Relaxed structures: KCaNb2O6

Shear strain was applied to KCaNb2O6 between [010] and [001]. The strain is the decrease of the right angle between them, in hundredths of a radian. Indices refer to the conventional cell of the ordered crystal (Cmmm). On the tetragonal axes of the simpler crystal in which K and Ca aren't told apart, [001] is of the type <001> and [010] is of the type <110>. Only the atoms relaxed in the strained cells.

KCaNb2O6 (Cmmm), unstable to distortion according to a learned potential, relaxed in PBEsol (GPAW):
{"group": "Cmmm", "cell": {"a": 7.869, "b": 7.959, "c": 3.98}, "sites": [["Ca", "2b", 0, 0.5, 0], ["K", "2a", 0, 0, 0], ["Nb", "4f", 0.25, 0.25, 0.5], ["O", "4e", 0.25, 0.25, 0], ["O", "4h", 0.2101, 0.5, 0.5], ["O", "4j", 0, 0.2281, 0.5]]}

KCaNb2O6 (Cmmm), +1.5% shear strain between [010] and [001], relaxed in r2SCAN (VASP):
{"group": "C2/m", "cell": {"a": 8.007, "b": 7.916, "c": 3.998, "beta": 90.86}, "sites": [["Ca", "2b", 0, 0.5, 0], ["K", "2a", 0, 0, 0], ["Nb", "4f", 0.25, 0.25, 0.5], ["O", "4e", 0.25, 0.25, 0], ["O", "4h", 0, 0.2894, 0.5], ["O", "4i", 0.2292, 0, 0.502]]}

KCaNb2O6 (Cmmm), +1.5% shear strain between [010] and [001], relaxed in PBEsol (GPAW):
{"group": "C2/m", "cell": {"a": 7.959, "b": 7.869, "c": 3.98, "beta": 90.86}, "sites": [["Ca", "2b", 0, 0.5, 0], ["K", "2a", 0, 0, 0], ["Nb", "4f", 0.25, 0.25, 0.5], ["O", "4e", 0.25, 0.25, 0], ["O", "4h", 0, 0.2897, 0.5], ["O", "4i", 0.2284, 0, 0.502]]}

KCaNb2O6 (Cmmm), +3% shear strain between [010] and [001], relaxed in r2SCAN (VASP):
{"group": "C2/m", "cell": {"a": 8.007, "b": 7.916, "c": 3.999, "beta": 91.72}, "sites": [["Ca", "2b", 0, 0.5, 0], ["K", "2a", 0, 0, 0], ["Nb", "4f", 0.25, 0.25, 0.5], ["O", "4e", 0.25, 0.25, 0], ["O", "4h", 0, 0.2894, 0.5], ["O", "4i", 0.2293, 0, 0.5041]]}

KCaNb2O6 (Cmmm), +3% shear strain between [010] and [001], relaxed in PBEsol (GPAW):
{"group": "C2/m", "cell": {"a": 7.96, "b": 7.869, "c": 3.98, "beta": 91.72}, "sites": [["Ca", "2b", 0, 0.5, 0], ["K", "2a", 0, 0, 0], ["Nb", "4f", 0.25, 0.25, 0.5], ["O", "4e", 0.25, 0.25, 0], ["O", "4h", 0, 0.2895, 0.5], ["O", "4i", 0.2286, 0, 0.5039]]}

KCaNb2O6 (Cmmm), +4.5% shear strain between [010] and [001], relaxed in r2SCAN (VASP):
{"group": "C2/m", "cell": {"a": 8.008, "b": 7.916, "c": 3.999, "beta": 92.58}, "sites": [["Ca", "2b", 0, 0.5, 0], ["K", "2a", 0, 0, 0], ["Nb", "4f", 0.25, 0.25, 0.5], ["O", "4e", 0.25, 0.25, 0], ["O", "4h", 0, 0.2892, 0.5], ["O", "4i", 0.2296, 0, 0.5061]]}

KCaNb2O6 (Cmmm), +4.5% shear strain between [010] and [001], relaxed in PBEsol (GPAW):
{"group": "C2/m", "cell": {"a": 7.961, "b": 7.869, "c": 3.981, "beta": 92.58}, "sites": [["Ca", "2b", 0, 0.5, 0], ["K", "2a", 0, 0, 0], ["Nb", "4f", 0.25, 0.25, 0.5], ["O", "4e", 0.25, 0.25, 0], ["O", "4h", 0, 0.2892, 0.5], ["O", "4i", 0.229, 0, 0.5059]]}
